Relaxed structures from a DFT study of an O vacancy near the interface of amorphous Al2O3 on amorphous InGaZnO4

They can include metastable forms and reference structures, such as a clean host or a free molecule. Learned potentials proposed many of the starting structures, and made any amorphous part.

A periodic cell (Al104Ga40In40O315Zn40, charge +1, net moment 1 μB), relaxed in HSE06:
539
Lattice="11 11 0 -11 11 0 0 0 25.6374" pbc="T T T"
O 7.592 9.448 0.2
O -3.425 9.463 0.211
O 0.262 9.904 0.227
O 0.229 20.907 0.226
Ga -2.689 3.734 0.302
Ga -2.697 14.749 0.3
In 2.585 3.968 0.488
In 2.585 14.933 0.48
O -5.304 7.184 0.636
O 5.686 7.186 0.647
Zn -7.519 11.549 0.584
Zn -4.089 11.224 0.657
Zn 6.931 11.215 0.666
Zn 3.548 11.54 0.67
In -1.595 9.071 1.045
O -2.017 5.311 1.071
In -7.429 7.502 1.051
In 3.569 7.522 1.064
O 1.386 7.705 1.104
Ga -5.323 16.3 1.077
O -2.019 16.331 1.059
Ga 5.688 16.299 1.062
O 1.383 18.719 1.117
In -1.603 20.045 1.076
In -0.049 6.13 1.152
O -5.195 14.212 1.169
O 5.871 14.21 1.168
In -0.033 17.117 1.166
O 3.829 5.401 1.29
O 3.835 16.384 1.27
O -7.679 9.822 1.52
O -1.906 2.666 1.608
Zn 0.002 2.876 1.611
O 3.34 9.802 1.582
O -7.99 13.189 1.589
O 3.064 13.202 1.635
O -1.928 13.686 1.611
Zn -0.015 13.874 1.618
O 0.395 0.938 1.705
O 0.383 11.948 1.723
Zn 1.46 9.637 1.82
Zn -9.544 9.653 1.833
O 0.924 4.465 2.175
O 0.92 15.457 2.186
O -5.189 11.275 2.313
O 5.817 11.275 2.321
O -1.345 7.524 2.51
O -2.197 10.556 2.478
O 8.796 10.562 2.463
O -1.343 18.512 2.522
Ga -5.189 13.094 2.562
Ga 5.818 13.096 2.566
O -4.628 5.567 2.85
Zn -2.566 5.795 2.926
O -4.622 16.553 2.854
Zn -2.565 16.777 2.926
O -6.723 7.712 3.048
O 4.293 7.693 3.072
Ga -0.632 11.278 3.086
Ga 10.364 11.285 3.07
In -6.725 9.883 3.409
Ga -8.166 13.011 3.401
Ga 2.85 13.012 3.435
Zn -2.143 2.856 3.516
O 0.408 9.71 3.485
In 4.266 9.867 3.469
Zn -2.15 13.843 3.525
O 0.396 20.713 3.483
O 1.066 6.704 3.691
O 1.068 17.704 3.686
O -3.84 13.037 3.811
O 7.173 13.041 3.811
Ga -0.254 7.96 3.944
O -6.412 13.648 3.862
O 4.607 13.655 3.874
Ga 1.355 4.861 3.961
Zn -6.004 15.66 3.981
Zn 4.999 15.666 3.978
Ga 1.359 15.862 3.967
Ga -0.249 18.96 3.953
In -3.622 10.896 4.132
In 7.376 10.901 4.13
O -8.113 11.325 4.061
O 2.901 11.336 4.122
O -1.703 4.551 4.254
Zn 2.882 7.104 4.265
In -4.998 7.328 4.277
In 6.01 7.321 4.292
O -1.706 15.541 4.257
Zn 2.883 18.114 4.264
O 1.64 2.992 4.35
O -4.985 9.381 4.381
O 6.025 9.378 4.406
O 1.65 13.998 4.367
O -0.88 1.449 4.466
O -0.885 12.446 4.481
O 3.212 5.168 4.56
O 3.215 16.178 4.558
O -3.118 6.904 4.999
Zn -9.382 10.178 5.023
Zn 1.605 10.168 5.034
O -3.112 17.896 5.008
O -8.028 8.826 5.119
O 2.966 8.818 5.124
O -2.257 10.068 5.504
O 8.753 10.064 5.486
Ga -5.314 13.389 5.503
Ga 5.698 13.4 5.506
O -4.836 15.188 5.522
O 6.17 15.199 5.519
Zn 0.131 2.96 5.674
O -0.382 8.105 5.734
Zn 0.133 13.949 5.676
O -0.373 19.104 5.741
O 0.859 4.909 5.878
In -2.765 5.01 5.945
O -4.445 11.86 5.932
O 6.564 11.869 5.932
O 0.859 15.909 5.881
In -2.76 16.001 5.952
O -5.951 6.842 6.116
O 5.046 6.832 6.123
In 2.788 4.035 6.375
In 2.789 15.035 6.373
In -1.233 11.534 6.491
In 9.772 11.538 6.467
In -2.357 8.226 6.564
O -6.876 13.315 6.584
O 4.136 13.323 6.583
In -2.346 19.227 6.566
Zn 0.274 6.54 6.717
O -10.172 10.741 6.715
O 0.816 10.733 6.725
Zn 0.28 17.538 6.725
In -7.131 8.307 6.928
In 3.86 8.293 6.933
O -1.273 2.595 7.019
O -1.269 13.595 7.034
Zn -8.277 11.943 7.138
Zn 2.742 11.941 7.115
O 1.485 2.543 7.192
O 1.493 13.534 7.189
O -6.859 10.401 7.303
O 4.147 10.39 7.292
Zn -5.374 5.406 7.387
O -1.616 6.308 7.361
Zn -5.369 16.395 7.384
O -1.609 17.305 7.365
O 1.725 7.699 7.613
O 1.732 18.701 7.61
In -4.632 10.821 7.675
In 6.365 10.816 7.663
O -3.577 4.441 7.777
O -3.948 8.815 7.806
O 7.061 8.816 7.802
O -3.571 15.43 7.781
Ga 0.816 9.312 7.928
Ga 0.827 20.315 7.914
O 3.99 4.492 8.001
O 3.987 15.498 7.999
O 8.438 11.424 8.127
O -2.562 11.42 8.153
In -2.91 13.555 8.511
In 8.084 13.559 8.483
Ga -6.585 13.719 8.558
Ga 4.416 13.725 8.559
O -0.867 20.062 8.629
O -0.866 9.064 8.667
O -4.917 12.887 8.651
O 6.084 12.891 8.65
In 0.25 3.024 8.826
In 0.245 14.016 8.815
Zn -2.452 5.518 9.006
O -6.806 8.332 9.025
O 4.198 8.328 9.025
Zn -2.442 16.507 9.008
O -7.67 12.176 9.134
O 3.341 12.171 9.114
Ga -7.118 10.227 9.194
Ga 3.889 10.225 9.185
O -5.086 6.116 9.283
O 5.916 6.114 9.274
O -9.03 9.778 9.355
O 1.98 9.774 9.351
O -0.026 1.102 9.571
O -1.573 3.786 9.615
Zn 2.26 7.611 9.581
In -4.71 8.144 9.644
In 6.298 8.14 9.636
O -0.031 12.094 9.559
O -1.559 14.791 9.634
Zn 2.256 18.594 9.575
O -5.303 10.385 9.79
O 5.704 10.381 9.776
In 9.371 10.917 9.945
O 1.687 3.905 10.009
In -1.629 10.92 9.991
O 1.67 14.895 10.014
Zn 1.675 11.518 10.145
Ga -1.012 18.9 10.121
O -2.67 7.056 10.231
Ga -1.012 7.909 10.165
Zn -9.333 11.507 10.183
O -2.672 18.057 10.216
Ga 4.706 5.297 10.371
O 0.498 6.942 10.409
O -6.471 14.439 10.371
O 4.518 14.444 10.372
Ga 4.701 16.302 10.383
O 0.483 17.919 10.382
Zn 6.142 12.231 10.55
Zn -4.859 12.243 10.557
O -2.907 12.499 10.592
O 8.094 12.48 10.582
O 3.222 6.435 10.771
O 3.219 17.441 10.776
Ga 2.879 3.024 11.182
Ga 2.872 14.025 11.191
O -1.255 9.373 11.329
O -1.244 20.375 11.278
In 1.243 5.357 11.6
In 1.188 16.318 11.594
In -1.823 2.846 11.702
O 2.189 12.418 11.722
In -1.802 13.837 11.741
O -8.82 12.434 11.75
O -7.625 9.388 11.88
O 3.387 9.361 11.867
O -5.557 5.943 12.041
O 5.451 5.939 12.028
Zn -3.458 6.274 11.978
Ga -6.783 7.531 11.998
Ga 4.233 7.526 11.99
O -5.115 8.495 11.964
O 5.897 8.495 11.959
Zn -3.451 17.261 11.964
O -0.073 3.744 12.172
O -5.738 12.225 12.246
O 5.276 12.215 12.245
O -0.047 14.677 12.262
O -2.873 4.519 12.411
Zn -6 10.34 12.42
Zn 4.995 10.335 12.43
O -2.879 15.511 12.405
O 2.861 4.266 12.507
O 2.847 15.269 12.512
O -0.843 1.174 12.834
O -0.866 12.085 12.806
Ga 0.978 1.313 13.124
Ga -1.205 8.935 13.129
Ga 0.957 12.269 13.068
Ga -1.205 19.919 13.061
O -2.707 7.756 13.225
O -2.698 18.746 13.198
Ga 2.288 9.106 13.348
Zn 4.367 4.906 13.441
O 0.547 8.262 13.444
Ga -8.715 9.142 13.365
Zn 4.354 15.901 13.447
O 0.55 19.291 13.426
O 3.282 7.351 13.528
O 3.266 18.377 13.537
O 0.6 16.608 13.63
O 0.637 5.591 13.688
Ga -5.057 13.041 13.706
Ga 5.948 13.041 13.703
Ga -4.318 8.438 13.774
Ga 6.696 8.438 13.759
O -3.208 13.181 13.796
O 7.797 13.203 13.818
Al -0.005 4.001 13.918
O 1.541 10.746 13.925
O -9.488 10.774 13.974
O -5.118 14.844 14.039
O 5.876 14.842 14.027
Al 0.074 14.991 14.049
Al -3.242 4.069 14.075
O -4.758 10.187 14.09
O 6.269 10.187 14.085
Al -3.231 15.052 14.07
O 1.03 13.534 14.347
O 1.017 2.646 14.365
O 9.476 9.947 14.527
O -1.503 9.93 14.623
Al 0.667 17.974 14.632
Al 0.661 6.973 14.681
In -1.685 12.062 14.8
In 9.31 12.076 14.802
O -1.539 14.813 14.848
O -1.52 3.875 14.857
O -3.532 5.583 15.052
O 3.127 9.234 15.118
O -3.508 16.568 15.059
O -5.259 7.614 15.236
O 5.774 7.608 15.231
O -7.929 9.229 15.154
Al -7.363 7.506 15.345
Al 3.667 7.515 15.339
O 4.154 5.704 15.363
O 5.346 12.448 15.389
O -5.68 12.456 15.391
O 4.132 16.701 15.365
O -0.788 7.229 15.632
O -0.797 18.235 15.56
Al -9.086 10.437 15.715
Al 1.962 10.441 15.662
Al -4.814 10.935 15.687
Al 6.221 10.933 15.684
Al -5.167 5.688 15.844
O 1.998 6.776 15.769
Al -5.146 16.688 15.835
O 1.97 17.766 15.755
O 3.081 3.412 15.878
O 3.094 14.405 15.863
Al -1.183 19.97 15.949
Al 1.394 2.554 16.126
Al 2.507 5.069 16.131
Al -2.357 6.487 16.069
Al -1.156 8.967 16.087
Al 1.427 13.527 16.097
O 0.684 15.269 16.108
Al 2.459 16.047 16.108
Al -2.34 17.487 16.065
O -3.173 11.322 16.229
O 7.866 11.295 16.248
O -8.782 12.016 16.33
O 2.26 12 16.325
O -0.471 1.89 16.442
O 0.712 4.28 16.413
O -2.805 8.242 16.38
O 8.223 8.25 16.381
O 0.488 9.66 16.382
Al -6.389 13.768 16.433
Al 4.617 13.753 16.427
O 0.394 20.674 16.433
O -0.45 12.878 16.476
Al -1.159 3.585 16.69
Al -1.142 14.587 16.666
O -5.479 9.757 16.809
O 5.569 9.758 16.809
O -5.234 15.102 16.799
O 5.76 15.096 16.789
Al -4.489 8.219 16.934
Al 6.539 8.221 16.943
O -2.082 5.137 17.213
O -2.895 13.821 17.247
O 8.088 13.792 17.25
O -2.033 16.156 17.215
O -7.057 7.666 17.304
O 3.993 7.687 17.297
O -4.355 6.396 17.374
O -4.311 17.393 17.371
Al -3.708 4.3 17.637
Al -3.688 15.333 17.626
O -8.313 10.164 17.703
O 2.748 10.169 17.71
Al -6.838 9.315 17.835
Al 7.946 12.14 17.803
Al -3.084 12.167 17.774
O 2.609 5.246 17.892
Al 4.22 9.332 17.851
O -6.71 12.922 17.943
O 4.326 12.912 17.937
O 2.517 16.216 17.878
O 1.535 2.556 18.135
Al 1.003 9.589 18.09
Al -8.37 12.064 18.146
O 1.56 13.58 18.078
Al 0.935 20.576 18.137
Al 2.655 12.054 18.157
Al 2.762 6.913 18.339
Al 2.726 17.877 18.353
O -0.707 3.506 18.544
Al 1.122 4.359 18.471
O -0.81 9.1 18.548
O -0.65 14.528 18.507
O 1.387 7.96 18.579
O -4.502 11.55 18.644
Al -0.096 12.794 18.636
O 1.373 18.949 18.609
Al -0.1 1.828 18.729
O -4.271 8.496 18.716
O 6.774 8.497 18.728
O 6.534 11.524 18.678
Al 1.167 15.302 18.669
O 0.091 5.776 18.832
O 0.879 11.208 18.838
O -1.663 11.822 18.755
O 9.351 11.847 18.838
O -0.751 20.136 18.809
O -10.141 11.215 18.878
O 0.15 16.752 19.006
Al -3.8 6.782 19.145
Al -1.542 5.061 19.218
Al -1.523 16.046 19.235
Al -3.775 17.783 19.158
O -3.538 4.741 19.342
O -2.068 6.842 19.348
Al -0.309 7.447 19.265
O -3.523 15.743 19.339
O -2.04 17.826 19.357
Al -0.301 18.448 19.369
Al -5.867 12.517 19.464
Al 5.139 12.494 19.482
O -6.466 9.35 19.621
O 4.582 9.361 19.632
Al -1.514 10.308 19.647
Al -4.616 9.968 19.77
Al 6.432 9.967 19.803
Al 9.562 10.392 19.815
O -7.706 11.87 19.905
O 3.37 11.878 19.897
O 3.481 6.784 19.951
O 3.466 17.735 19.957
O 1.846 4.322 20.287
O -5.046 6.391 20.359
O 5.959 6.389 20.35
O 1.909 15.227 20.363
O -3.008 10.175 20.493
O 0.459 12.92 20.45
O -5.018 13.805 20.454
O 5.985 13.802 20.458
O 0.479 1.914 20.558
O 8.047 10.172 20.585
Al -6.153 7.762 20.733
Al 4.856 7.775 20.728
Al -9.886 11.248 20.682
Al 0.97 11.204 20.721
O 2.064 9.768 20.85
Al -4.849 15.627 20.78
Al 6.157 15.624 20.789
O -1.209 4.718 20.944
O -8.922 9.78 20.945
Al -7.199 10.467 20.945
O 5.607 11.346 20.899
O -5.442 11.358 20.858
Al 2.947 5.505 21.024
O 0.111 7.481 20.991
Al 3.763 10.453 20.953
O -1.241 15.69 20.968
O -0.561 10.376 21.082
Al 2.964 16.469 21.071
O 0.085 18.503 21.104
O 10.553 10.569 21.278
Al 1.324 3.112 21.433
O -4.817 8.804 21.443
O 6.21 8.771 21.444
Al 1.318 13.988 21.485
O 4.354 4.569 21.619
O 4.389 15.569 21.653
Al 0.071 5.803 21.807
Al 1.663 8.186 21.761
Al -4.413 12.666 21.817
Al 6.606 12.668 21.808
Al 0.06 16.75 21.829
Al 1.677 19.16 21.816
O -7.383 8.23 22.01
O 3.633 8.29 21.995
O 1.846 6.316 22.145
Al -3.412 9.621 22.117
Al 7.543 9.6 22.169
O 8.266 13.346 22.218
O 1.829 17.279 22.16
O -3.81 4.856 22.302
O -2.753 13.338 22.254
O -3.833 15.845 22.309
Al -2.124 4.223 22.381
Al -2.153 15.178 22.399
O 0.995 11.472 22.535
O 2.703 13.445 22.511
O -8.34 13.461 22.474
O 0.482 4.031 22.638
O 0.465 14.977 22.641
O -7.108 10.927 22.74
O 3.874 10.938 22.76
Al -0.399 10.242 22.867
Al -6.872 14.371 22.905
Al 4.157 14.351 22.918
Al -0.565 21.071 22.95
O -1.952 9.077 22.977
O -4.02 11.105 22.99
O 7.013 11.096 23.036
O -2 19.981 23.004
O -1.214 5.949 23.077
O -5.411 13.394 23.118
O 5.622 13.376 23.131
O -1.217 16.882 23.116
Al -8.555 11.819 23.161
O 0.757 8.859 23.266
Al 2.467 11.843 23.306
O 0.79 19.951 23.302
O -5.962 6.443 23.611
O 5.007 6.449 23.594
Al -6.846 7.903 23.635
Al 4.142 7.927 23.621
Al -4.416 5.752 23.712
Al -5.643 10.83 23.736
Al 5.355 10.85 23.735
Al -4.462 16.732 23.714
Al -1.721 7.467 23.753
Al 8.716 12.729 23.821
Al -1.759 18.367 23.807
Al -2.311 12.711 23.87
O 10.07 11.524 24.046
O -1.678 3.537 24.165
O -3.416 7.159 24.185
O -5.639 9.125 24.244
O 5.379 9.131 24.227
O -1.016 11.522 24.176
O -1.692 14.519 24.2
O -3.447 18.116 24.215
Al 0.103 3.927 24.317
Al 0.095 14.921 24.326
O -6.956 14.48 24.667
O 4.077 14.463 24.683
O 2.817 19.032 24.745
O 2.831 8.067 24.757
O -8.934 11.492 24.805
Al 1.039 8.396 25.001
O 2.141 11.524 24.964
Al -5.302 13.646 25.018
Al 5.734 13.639 25.02
Al 1.042 19.402 25.031
O -4.299 4.597 25.095
O -4.326 15.589 25.103
O 0.997 5.114 25.225
O -0.736 7.661 25.218
Al -4.442 8.211 25.186
Al 6.545 8.208 25.195
O -5.832 11.812 25.209
O 5.21 11.809 25.23
O -3.515 12.944 25.175
O 7.542 12.938 25.158
O 0.998 16.117 25.225
O -0.724 18.652 25.209
O 0.533 2.541 25.308
O 0.571 13.558 25.33
Al 0.423 0.728 25.476
Al 0.432 11.732 25.492
